Relaxed point defects in Ni7Pt4 (P-1)

Each is one defect in a periodic cell, named by the atoms that it adds and removes. Nearby atoms may have rearranged, and its site needn't be the most stable one. Unless it was free, the lattice is the bulk crystal's, which may come from another functional.

One Pt vacancy (Ni42Pt23, net moment 42.9 μB), relaxed in r2SCAN:
65
Lattice="5.2149 -3.7361 -6.8708 2.9813 8.9881 0.0024 13.4018 -0.0276 0.0303" pbc="T T T"
Ni 8.93 0.761 -6.852
Ni 12.648 5.237 -6.857
Ni 8.2 5.253 -6.85
Ni 17.871 0.722 -6.841
Ni 11.168 1.905 -6.256
Ni 7.456 -2.659 -6.222
Ni 11.923 -2.631 -6.249
Ni 16.419 -2.648 -6.22
Ni 6.732 1.878 -6.24
Ni 15.654 1.853 -6.246
Pt 5.279 -1.554 -5.566
Pt 9.7 -1.427 -5.619
Pt 14.171 -1.437 -5.613
Pt 17.886 3.036 -5.604
Pt 13.433 3.058 -5.619
Pt 8.953 3.196 -5.559
Ni 7.453 -0.318 -5.001
Ni 16.419 -0.309 -4.993
Ni 11.931 -0.246 -5.005
Ni 15.657 4.218 -4.995
Ni 6.73 4.258 -5.014
Ni 11.156 4.27 -4.991
Pt 5.287 0.875 -4.374
Pt 9.737 0.924 -4.371
Pt 14.222 0.89 -4.339
Pt 13.469 5.391 -4.343
Pt 17.936 5.379 -4.34
Ni 7.455 2.081 -3.753
Ni 11.087 6.5 -3.761
Ni 16.391 2.033 -3.707
Ni 11.913 2.055 -3.723
Ni 6.731 6.533 -3.743
Ni 15.646 6.544 -3.713
Ni 5.963 -1.371 -3.131
Ni 10.418 -1.323 -3.11
Ni 14.882 -1.336 -3.093
Ni 5.225 3.186 -3.134
Ni 9.674 3.198 -3.124
Ni 14.144 3.16 -3.095
Pt 7.437 4.361 -2.575
Pt 3.651 -0.162 -2.495
Pt 8.11 -0.173 -2.503
Pt 12.573 -0.176 -2.483
Pt 11.814 4.327 -2.509
Pt 16.312 4.318 -2.464
Ni 5.201 5.504 -1.852
Ni 9.654 5.504 -1.887
Ni 5.94 1.011 -1.84
Ni 10.408 1 -1.823
Ni 14.871 0.978 -1.807
Ni 14.135 5.48 -1.812
Pt 7.437 6.648 -1.256
Pt 3.72 2.181 -1.243
Pt 8.172 2.177 -1.243
Pt 12.651 2.166 -1.195
Pt 11.895 6.647 -1.235
Pt 16.373 6.652 -1.181
Ni 5.957 3.396 -0.606
Ni 10.411 3.358 -0.585
Ni 14.138 7.849 -0.572
Ni 5.201 7.867 -0.562
Ni 9.664 7.857 -0.594
Ni 14.878 3.33 -0.542
Ni 8.931 -0.022 0.012
Ni 8.2 4.482 0.001

One Ni vacancy (Ni41Pt24, net moment 42.5 μB), relaxed in r2SCAN:
65
Lattice="5.2149 -3.7361 -6.8708 2.9813 8.9881 0.0024 13.4018 -0.0276 0.0303" pbc="T T T"
Ni 17.878 0.734 -6.843
Ni 21.585 5.226 -6.826
Ni 11.929 -2.635 -6.254
Ni 6.722 1.882 -6.264
Ni 11.197 1.876 -6.255
Ni 7.456 -2.621 -6.249
Ni 16.399 -2.642 -6.231
Ni 15.659 1.86 -6.244
Pt 5.257 -1.418 -5.606
Pt 9.711 -1.432 -5.622
Pt 14.179 -1.443 -5.612
Pt 17.889 3.042 -5.607
Pt 8.949 3.071 -5.613
Pt 13.431 3.057 -5.613
Ni 7.468 -0.257 -5.02
Ni 11.934 -0.274 -5.002
Ni 16.415 -0.291 -4.978
Ni 6.726 4.233 -5.009
Ni 11.193 4.232 -5.004
Ni 15.667 4.225 -4.992
Pt 5.285 0.888 -4.354
Pt 9.751 0.899 -4.355
Pt 13.482 5.384 -4.35
Pt 14.219 0.889 -4.346
Pt 9.012 5.422 -4.346
Pt 17.948 5.375 -4.338
Ni 16.399 2.039 -3.711
Ni 7.445 2.052 -3.729
Ni 11.931 2.057 -3.706
Ni 11.165 6.55 -3.734
Ni 15.642 6.541 -3.718
Ni 6.73 6.566 -3.735
Ni 10.416 -1.328 -3.119
Ni 14.898 -1.34 -3.104
Ni 5.221 3.185 -3.121
Ni 9.686 3.175 -3.109
Ni 14.15 3.158 -3.096
Pt 3.676 -0.165 -2.504
Pt 8.053 -0.188 -2.525
Pt 12.586 -0.176 -2.482
Pt 7.382 4.346 -2.495
Pt 11.84 4.325 -2.479
Pt 16.302 4.314 -2.473
Ni 5.93 1.013 -1.844
Ni 10.385 0.977 -1.822
Ni 14.882 0.982 -1.814
Ni 5.2 5.514 -1.849
Ni 9.658 5.502 -1.838
Ni 14.126 5.494 -1.818
Pt 12.63 2.147 -1.211
Pt 3.697 2.179 -1.238
Pt 8.166 2.155 -1.232
Pt 7.454 6.676 -1.247
Pt 11.889 6.674 -1.243
Pt 16.383 6.655 -1.22
Ni 5.946 3.375 -0.593
Ni 10.412 3.362 -0.575
Ni 14.876 3.355 -0.567
Ni 14.134 7.843 -0.575
Ni 5.201 7.861 -0.598
Ni 9.654 7.857 -0.593
Ni 4.456 -0.014 0.002
Ni 3.731 4.504 0.005
Ni 8.2 4.484 0.012
Ni 11.899 8.96 0.022
